Relaxed structures from a DFT study of Sn on Ge's site at the Lomer edge dislocation in Ge (Fd-3m)

They can include metastable forms and reference structures, such as a clean host or a free molecule. Learned potentials proposed many of the starting structures, and made any amorphous part.

The defect in the dipole's cell (Ge559Sn), relaxed in r2SCAN:
560
Lattice="19.962 -20.1924 -2.0262 19.9653 20.1924 1.9898 0 0 16.0607" pbc="T T T"
Ge 20.046 -18.033 -0.018
Ge 22.151 -16.589 -0.021
Ge 18.169 -16.547 -0.018
Ge 20.487 -12.27 -0.019
Ge 24.497 -12.27 -0.024
Ge 16.585 -12.21 -0.014
Ge 12.658 -12.087 -0.013
Ge 10.646 -10.764 -0.011
Ge 14.661 -10.763 -0.014
Ge 18.557 -10.792 -0.016
Ge 22.496 -10.82 -0.022
Ge 26.565 -10.847 -0.026
Ge 8.648 -6.772 -0.008
Ge 12.642 -6.771 -0.012
Ge 16.518 -6.608 -0.014
Ge 20.392 -6.491 -0.019
Ge 24.424 -6.452 -0.024
Ge 28.555 -6.306 -0.027
Ge 32.657 -6.306 -0.03
Ge 10.644 -5.474 -0.01
Ge 6.783 -5.265 -0.008
Ge 14.506 -5.265 -0.012
Ge 18.353 -5.057 -0.017
Ge 22.332 -5.034 -0.021
Ge 26.396 -4.956 -0.025
Ge 34.819 -4.956 -0.032
Ge 30.606 -4.774 -0.029
Ge 9.399 -1.31 -0.009
Ge 11.891 -1.313 -0.01
Ge 5.639 -0.816 -0.004
Ge 15.651 -0.822 -0.016
Ge 1.605 -0.742 -0.004
Ge 19.684 -0.748 -0.018
Ge 23.725 -0.695 -0.021
Ge 37.492 -0.689 -0.036
Ge 27.83 -0.556 -0.024
Ge 33.39 -0.553 -0.032
Ge 20.873 13.783 1.882
Ge 19.682 -19.44 1.99
Ge 22.332 -15.155 1.987
Ge 18.353 -15.13 1.99
Ge 20.392 -13.697 1.988
Ge 24.422 -13.737 1.984
Ge 16.516 -13.58 1.994
Ge 10.657 -9.429 1.997
Ge 14.665 -9.424 1.994
Ge 18.559 -9.398 1.992
Ge 22.496 -9.368 1.985
Ge 26.563 -9.342 1.982
Ge 30.593 -9.335 1.979
Ge 8.65 -8.103 2
Ge 12.663 -8.101 1.996
Ge 16.588 -7.978 1.993
Ge 20.486 -7.918 1.989
Ge 24.495 -7.918 1.984
Ge 28.572 -7.826 1.981
Ge 10.644 -4.173 1.998
Ge 6.871 -3.903 1.999
Ge 14.42 -3.905 1.996
Ge 18.17 -3.64 1.99
Ge 22.152 -3.6 1.987
Ge 26.267 -3.494 1.982
Ge 34.952 -3.493 1.976
Ge 30.609 -3.238 1.979
Ge 8.873 -2.598 1.998
Ge 12.417 -2.601 1.998
Ge 5.196 -2.214 2.003
Ge 16.096 -2.219 1.992
Ge 20.046 -2.155 1.99
Ge 24.067 -2.112 1.987
Ge 37.15 -2.109 1.972
Ge 28.238 -1.97 1.983
Ge 32.979 -1.969 1.975
Ge 8.275 1.973 2.001
Ge 13.013 1.968 1.994
Ge 4.105 2.115 2.005
Ge 17.183 2.111 1.99
Ge 21.206 2.154 1.987
Ge 25.158 2.217 1.985
Ge 36.061 2.225 1.974
Ge 28.84 2.599 1.979
Ge 32.383 2.6 1.979
Ge 10.641 3.24 1.998
Ge 6.302 3.497 2.001
Ge 14.982 3.492 1.994
Ge 19.099 3.599 1.99
Ge 23.084 3.639 1.987
Ge 26.837 3.901 1.981
Ge 34.383 3.909 1.977
Ge 30.61 4.174 1.979
Ge 8.616 7.828 1.999
Ge 12.666 7.825 1.995
Ge 16.738 7.9 1.98
Ge 20.766 7.916 1.989
Ge 24.684 7.959 1.971
Ge 28.601 8.102 1.981
Ge 10.64 9.335 1.998
Ge 14.677 9.341 1.994
Ge 18.733 9.343 1.975
Ge 22.715 9.371 1.968
Ge 26.596 9.423 1.982
Ge 24.737 13.583 1.983
Ge 16.83 13.738 1.991
Ge 18.907 15.188 1.967
Ge 22.924 15.166 1.965
Ge 20.046 -18.032 3.998
Ge 22.151 -16.588 3.994
Ge 18.168 -16.546 3.998
Ge 20.487 -12.27 3.996
Ge 24.497 -12.27 3.991
Ge 16.585 -12.209 4.001
Ge 12.658 -12.086 4.003
Ge 10.645 -10.764 4.005
Ge 14.661 -10.763 4.002
Ge 18.557 -10.791 3.999
Ge 22.496 -10.82 3.993
Ge 26.565 -10.847 3.99
Ge 8.648 -6.773 4.007
Ge 12.642 -6.771 4.003
Ge 16.518 -6.608 4.001
Ge 20.392 -6.491 3.996
Ge 24.424 -6.452 3.991
Ge 28.555 -6.306 3.988
Ge 32.657 -6.306 3.986
Ge 10.644 -5.474 4.006
Ge 6.783 -5.265 4.007
Ge 14.506 -5.265 4.003
Ge 18.353 -5.057 3.998
Ge 22.332 -5.034 3.995
Ge 26.396 -4.956 3.991
Ge 34.818 -4.956 3.983
Ge 30.606 -4.774 3.987
Ge 9.399 -1.31 4.006
Ge 11.891 -1.313 4.005
Ge 5.639 -0.816 4.011
Ge 15.651 -0.822 4
Ge 1.605 -0.742 4.014
Ge 19.684 -0.747 3.997
Ge 23.725 -0.695 3.995
Ge 37.491 -0.688 3.98
Ge 27.83 -0.555 3.991
Ge 33.39 -0.553 3.983
Ge 7.867 0.558 4.009
Ge 13.422 0.554 4.002
Ge 3.761 0.698 4.013
Ge 17.526 0.694 3.998
Ge 21.568 0.747 3.995
Ge 25.602 0.821 3.993
Ge 35.617 0.828 3.98
Ge 29.365 1.31 3.987
Ge 31.857 1.313 3.987
Ge 10.643 4.776 4.006
Ge 6.434 4.96 4.009
Ge 14.851 4.953 4.002
Ge 18.918 5.032 3.998
Ge 22.902 5.055 3.994
Ge 26.751 5.261 3.989
Ge 34.47 5.27 3.985
Ge 30.611 5.476 3.987
Ge 8.591 6.309 4.007
Ge 12.693 6.307 4.004
Ge 16.823 6.448 4.001
Ge 20.86 6.487 3.997
Ge 24.74 6.604 3.991
Ge 28.613 6.772 3.989
Ge 32.606 6.776 3.985
Ge 18.642 10.742 4
Ge 22.793 10.715 3.992
Ge 14.653 10.848 4.003
Ge 26.62 10.764 3.991
Ge 24.699 12.207 3.991
Ge 16.712 12.267 4
Sn 20.753 12.281 3.998
Ge 12.65 12.367 4.004
Ge 19.105 16.594 3.997
Ge 23.085 16.562 3.994
Ge 21.206 18.045 3.995
Ge 19.683 -19.437 6.006
Ge 22.332 -15.154 6.002
Ge 18.353 -15.128 6.005
Ge 20.392 -13.696 6.003
Ge 24.422 -13.736 5.999
Ge 16.516 -13.578 6.009
Ge 10.644 -9.427 6.013
Ge 14.661 -9.424 6.009
Ge 18.557 -9.398 6.007
Ge 22.497 -9.368 6.001
Ge 26.568 -9.342 5.997
Ge 30.606 -9.334 5.995
Ge 8.631 -8.103 6.014
Ge 12.656 -8.102 6.011
Ge 16.585 -7.979 6.009
Ge 20.486 -7.919 6.004
Ge 24.498 -7.919 5.999
Ge 28.58 -7.826 5.996
Ge 10.645 -4.173 6.013
Ge 6.871 -3.901 6.014
Ge 14.42 -3.904 6.011
Ge 18.17 -3.64 6.005
Ge 22.152 -3.6 6.002
Ge 26.266 -3.494 5.998
Ge 34.949 -3.491 5.992
Ge 30.607 -3.237 5.995
Ge 8.874 -2.598 6.013
Ge 12.417 -2.601 6.013
Ge 5.204 -2.204 6.026
Ge 16.096 -2.219 6.007
Ge 20.046 -2.155 6.005
Ge 24.067 -2.112 6.002
Ge 37.136 -2.091 5.997
Ge 28.237 -1.97 5.998
Ge 32.977 -1.967 5.991
Ge 8.275 1.974 6.016
Ge 13.013 1.969 6.01
Ge 4.105 2.116 6.021
Ge 17.183 2.111 6.006
Ge 21.206 2.154 6.003
Ge 25.158 2.217 6.001
Ge 36.061 2.225 5.989
Ge 28.84 2.599 5.995
Ge 32.383 2.601 5.994
Ge 10.642 3.24 6.013
Ge 6.302 3.498 6.016
Ge 14.982 3.492 6.011
Ge 19.099 3.599 6.006
Ge 23.084 3.639 6.003
Ge 26.836 3.901 5.997
Ge 34.383 3.909 5.992
Ge 30.61 4.174 5.995
Ge 8.616 7.828 6.015
Ge 12.666 7.825 6.013
Ge 16.737 7.898 6.023
Ge 20.766 7.917 6.002
Ge 24.684 7.957 6.013
Ge 28.6 8.102 5.998
Ge 10.64 9.335 6.013
Ge 14.677 9.341 6.011
Ge 18.732 9.341 6.024
Ge 22.717 9.37 6.016
Ge 26.595 9.423 5.999
Ge 24.737 13.582 6
Ge 16.83 13.738 6.01
Ge 18.906 15.189 6.027
Ge 22.924 15.166 6.023
Ge 20.872 13.784 6.114
Ge 20.046 -18.028 8.012
Ge 22.151 -16.586 8.009
Ge 18.169 -16.543 8.013
Ge 20.487 -12.269 8.012
Ge 24.499 -12.269 8.007
Ge 16.584 -12.209 8.016
Ge 12.656 -12.085 8.018
Ge 10.643 -10.763 8.021
Ge 14.659 -10.763 8.017
Ge 18.557 -10.791 8.015
Ge 22.496 -10.82 8.008
Ge 26.567 -10.846 8.005
Ge 8.646 -6.773 8.022
Ge 12.641 -6.772 8.019
Ge 16.517 -6.609 8.016
Ge 20.392 -6.492 8.011
Ge 24.425 -6.452 8.006
Ge 28.556 -6.306 8.003
Ge 32.66 -6.306 8.001
Ge 10.643 -5.475 8.02
Ge 6.783 -5.263 8.022
Ge 14.505 -5.266 8.018
Ge 18.352 -5.057 8.013
Ge 22.332 -5.034 8.01
Ge 26.397 -4.957 8.005
Ge 34.818 -4.955 7.999
Ge 30.607 -4.774 8.002
Ge 9.399 -1.31 8.021
Ge 11.891 -1.313 8.021
Ge 5.644 -0.811 8.031
Ge 15.651 -0.822 8.015
Ge 1.605 -0.739 8.03
Ge 19.684 -0.748 8.013
Ge 23.725 -0.695 8.01
Ge 37.487 -0.677 8.001
Ge 27.83 -0.555 8.006
Ge 33.39 -0.551 7.999
Ge 7.87 0.56 8.026
Ge 13.422 0.554 8.018
Ge 3.762 0.699 8.029
Ge 17.526 0.693 8.014
Ge 21.568 0.746 8.01
Ge 25.601 0.82 8.008
Ge 35.613 0.836 8.001
Ge 29.365 1.311 8.003
Ge 31.856 1.314 8.002
Ge 10.642 4.776 8.021
Ge 14.847 4.947 8.023
Ge 6.434 4.96 8.024
Ge 18.919 5.031 8.014
Ge 22.901 5.055 8.011
Ge 26.757 5.255 8.01
Ge 34.47 5.272 7.999
Ge 30.612 5.475 8.003
Ge 8.591 6.309 8.022
Ge 12.692 6.306 8.021
Ge 16.817 6.437 8.026
Ge 20.86 6.49 8.012
Ge 24.747 6.593 8.017
Ge 28.614 6.771 8.005
Ge 32.606 6.777 8
Ge 14.682 10.848 8.018
Ge 18.754 10.824 8.013
Ge 22.699 10.795 8.006
Ge 26.595 10.764 8.006
Ge 24.671 12.213 8.008
Ge 16.751 12.273 8.018
Ge 20.768 12.277 8.043
Ge 12.669 12.366 8.019
Ge 19.087 16.619 8.027
Ge 23.1 16.576 8.025
Ge 21.207 18.045 8.013
Ge 19.683 -19.437 10.018
Ge 22.332 -15.154 10.018
Ge 18.353 -15.128 10.021
Ge 20.392 -13.696 10.019
Ge 24.423 -13.736 10.014
Ge 16.515 -13.578 10.024
Ge 10.643 -9.426 10.028
Ge 14.66 -9.423 10.025
Ge 18.557 -9.397 10.022
Ge 22.497 -9.368 10.016
Ge 26.568 -9.342 10.012
Ge 30.608 -9.334 10.01
Ge 8.63 -8.103 10.03
Ge 12.655 -8.102 10.026
Ge 16.585 -7.979 10.024
Ge 20.486 -7.919 10.019
Ge 24.498 -7.919 10.014
Ge 28.581 -7.826 10.011
Ge 10.643 -4.174 10.028
Ge 6.871 -3.901 10.03
Ge 14.419 -3.905 10.026
Ge 18.17 -3.641 10.02
Ge 22.152 -3.601 10.017
Ge 26.267 -3.495 10.013
Ge 34.951 -3.492 10.006
Ge 30.608 -3.238 10.009
Ge 8.873 -2.597 10.028
Ge 12.416 -2.602 10.027
Ge 5.196 -2.213 10.034
Ge 16.095 -2.22 10.022
Ge 20.046 -2.156 10.02
Ge 24.067 -2.113 10.017
Ge 37.147 -2.104 10.002
Ge 28.238 -1.971 10.013
Ge 32.979 -1.968 10.006
Ge 8.278 1.976 10.032
Ge 13.011 1.966 10.027
Ge 4.105 2.118 10.036
Ge 17.183 2.11 10.021
Ge 21.206 2.153 10.019
Ge 25.157 2.217 10.016
Ge 36.058 2.234 10.005
Ge 28.841 2.596 10.013
Ge 32.384 2.602 10.01
Ge 10.642 3.241 10.029
Ge 6.303 3.499 10.032
Ge 14.98 3.489 10.028
Ge 19.1 3.598 10.022
Ge 23.082 3.638 10.019
Ge 26.839 3.897 10.016
Ge 34.38 3.915 10.008
Ge 30.61 4.174 10.011
Ge 8.619 7.829 10.03
Ge 12.67 7.827 10.027
Ge 16.753 7.918 10.024
Ge 20.767 7.92 10.018
Ge 24.67 7.978 10.015
Ge 28.598 8.103 10.012
Ge 10.644 9.336 10.028
Ge 14.683 9.343 10.026
Ge 18.755 9.369 10.021
Ge 22.696 9.399 10.014
Ge 26.593 9.425 10.014
Ge 24.738 13.586 10.015
Ge 16.83 13.742 10.025
Ge 20.862 13.705 10.037
Ge 22.903 15.139 10.02
Ge 18.92 15.164 10.021
Ge 20.046 -18.032 12.027
Ge 22.151 -16.588 12.024
Ge 18.169 -16.546 12.027
Ge 20.487 -12.269 12.027
Ge 24.498 -12.27 12.022
Ge 16.584 -12.208 12.032
Ge 12.656 -12.085 12.034
Ge 10.642 -10.762 12.036
Ge 14.66 -10.763 12.032
Ge 18.557 -10.791 12.03
Ge 22.496 -10.82 12.023
Ge 26.567 -10.847 12.02
Ge 8.646 -6.773 12.038
Ge 12.641 -6.772 12.034
Ge 16.517 -6.609 12.032
Ge 20.392 -6.492 12.026
Ge 24.424 -6.452 12.022
Ge 28.556 -6.306 12.018
Ge 32.66 -6.306 12.016
Ge 10.642 -5.475 12.036
Ge 6.783 -5.263 12.038
Ge 14.505 -5.266 12.033
Ge 18.352 -5.057 12.028
Ge 22.332 -5.034 12.025
Ge 26.397 -4.957 12.021
Ge 34.818 -4.955 12.013
Ge 30.607 -4.774 12.017
Ge 9.399 -1.31 12.036
Ge 11.89 -1.315 12.035
Ge 5.644 -0.811 12.036
Ge 15.651 -0.823 12.03
Ge 1.605 -0.739 12.041
Ge 19.684 -0.749 12.028
Ge 23.725 -0.696 12.025
Ge 37.488 -0.677 12.003
Ge 27.83 -0.557 12.021
Ge 33.391 -0.552 12.013
Ge 7.87 0.56 12.037
Ge 13.421 0.551 12.032
Ge 3.762 0.699 12.042
Ge 17.526 0.692 12.028
Ge 21.568 0.745 12.025
Ge 25.601 0.819 12.023
Ge 35.613 0.835 12.007
Ge 29.368 1.306 12.018
Ge 31.858 1.313 12.017
Ge 10.644 4.776 12.036
Ge 6.435 4.96 12.04
Ge 14.853 4.955 12.033
Ge 18.92 5.034 12.028
Ge 22.901 5.057 12.025
Ge 26.749 5.263 12.02
Ge 34.469 5.272 12.017
Ge 30.611 5.476 12.018
Ge 8.592 6.31 12.037
Ge 12.695 6.307 12.035
Ge 16.827 6.451 12.031
Ge 20.861 6.492 12.027
Ge 24.737 6.607 12.021
Ge 28.612 6.772 12.02
Ge 32.605 6.778 12.017
Ge 14.685 10.849 12.033
Ge 18.755 10.822 12.03
Ge 22.696 10.794 12.023
Ge 26.592 10.766 12.021
Ge 24.668 12.213 12.022
Ge 16.754 12.273 12.031
Ge 20.765 12.273 12.027
Ge 12.671 12.367 12.034
Ge 19.1 16.599 12.028
Ge 23.087 16.558 12.025
Ge 21.207 18.042 12.025
Ge 19.682 -19.44 14.034
Ge 22.332 -15.155 14.033
Ge 18.353 -15.13 14.036
Ge 20.392 -13.697 14.033
Ge 24.422 -13.737 14.029
Ge 16.516 -13.58 14.039
Ge 10.644 -9.427 14.043
Ge 14.661 -9.423 14.04
Ge 18.558 -9.397 14.038
Ge 22.497 -9.368 14.031
Ge 26.568 -9.342 14.028
Ge 30.606 -9.334 14.025
Ge 8.631 -8.103 14.045
Ge 12.656 -8.102 14.042
Ge 16.585 -7.979 14.039
Ge 20.486 -7.918 14.034
Ge 24.498 -7.919 14.029
Ge 28.58 -7.826 14.026
Ge 10.645 -4.174 14.043
Ge 6.871 -3.901 14.045
Ge 14.42 -3.905 14.041
Ge 18.17 -3.641 14.035
Ge 22.152 -3.601 14.032
Ge 26.266 -3.495 14.028
Ge 34.949 -3.492 14.02
Ge 30.607 -3.237 14.024
Ge 8.874 -2.598 14.044
Ge 12.417 -2.602 14.043
Ge 5.205 -2.203 14.041
Ge 16.096 -2.219 14.037
Ge 20.046 -2.155 14.035
Ge 24.067 -2.113 14.032
Ge 37.136 -2.091 14.007
Ge 28.237 -1.971 14.029
Ge 32.978 -1.968 14.021
Ge 8.275 1.973 14.046
Ge 13.011 1.966 14.038
Ge 17.183 2.11 14.035
Ge 21.206 2.153 14.032
Ge 25.157 2.217 14.03
Ge 36.061 2.225 14.02
Ge 28.841 2.596 14.023
Ge 32.384 2.6 14.025
Ge 10.641 3.239 14.043
Ge 6.302 3.498 14.046
Ge 14.981 3.489 14.037
Ge 19.099 3.598 14.035
Ge 23.083 3.638 14.032
Ge 26.839 3.897 14.023
Ge 34.383 3.909 14.023
Ge 30.61 4.173 14.024
Ge 8.619 7.829 14.045
Ge 12.67 7.827 14.042
Ge 16.752 7.918 14.039
Ge 20.767 7.92 14.034
Ge 24.67 7.978 14.029
Ge 28.598 8.103 14.027
Ge 10.644 9.336 14.043
Ge 14.683 9.343 14.04
Ge 18.755 9.369 14.038
Ge 22.697 9.398 14.031
Ge 26.593 9.425 14.029
Ge 24.738 13.586 14.028
Ge 16.83 13.742 14.038
Ge 20.862 13.705 14.019
Ge 22.903 15.14 14.03
Ge 18.92 15.164 14.034
Ge 4.105 2.116 14.05
Ge 13.422 0.554 16.047
Ge 17.526 0.693 16.043
Ge 21.568 0.746 16.04
Ge 25.602 0.82 16.038
Ge 35.617 0.828 16.028
Ge 29.365 1.31 16.032
Ge 31.857 1.313 16.033
Ge 14.847 4.948 16.043
Ge 18.919 5.031 16.042
Ge 22.901 5.055 16.039
Ge 26.757 5.255 16.03
Ge 34.471 5.269 16.031
Ge 30.613 5.475 16.032
Ge 12.692 6.306 16.048
Ge 16.818 6.438 16.038
Ge 20.86 6.49 16.041
Ge 24.747 6.594 16.027
Ge 28.614 6.771 16.034
Ge 32.607 6.776 16.03
Ge 14.683 10.848 16.048
Ge 18.754 10.825 16.045
Ge 22.699 10.795 16.038
Ge 26.594 10.765 16.037
Ge 24.671 12.213 16.036
Ge 16.751 12.273 16.044
Ge 20.768 12.277 16.011
Ge 12.669 12.367 16.049
Ge 19.087 16.619 16.03
Ge 23.101 16.577 16.025
Ge 21.207 18.045 16.037
Ge 7.867 0.558 16.054
Ge 3.761 0.698 16.058
Ge 10.642 4.775 16.051
Ge 6.434 4.96 16.054
Ge 8.591 6.309 16.052
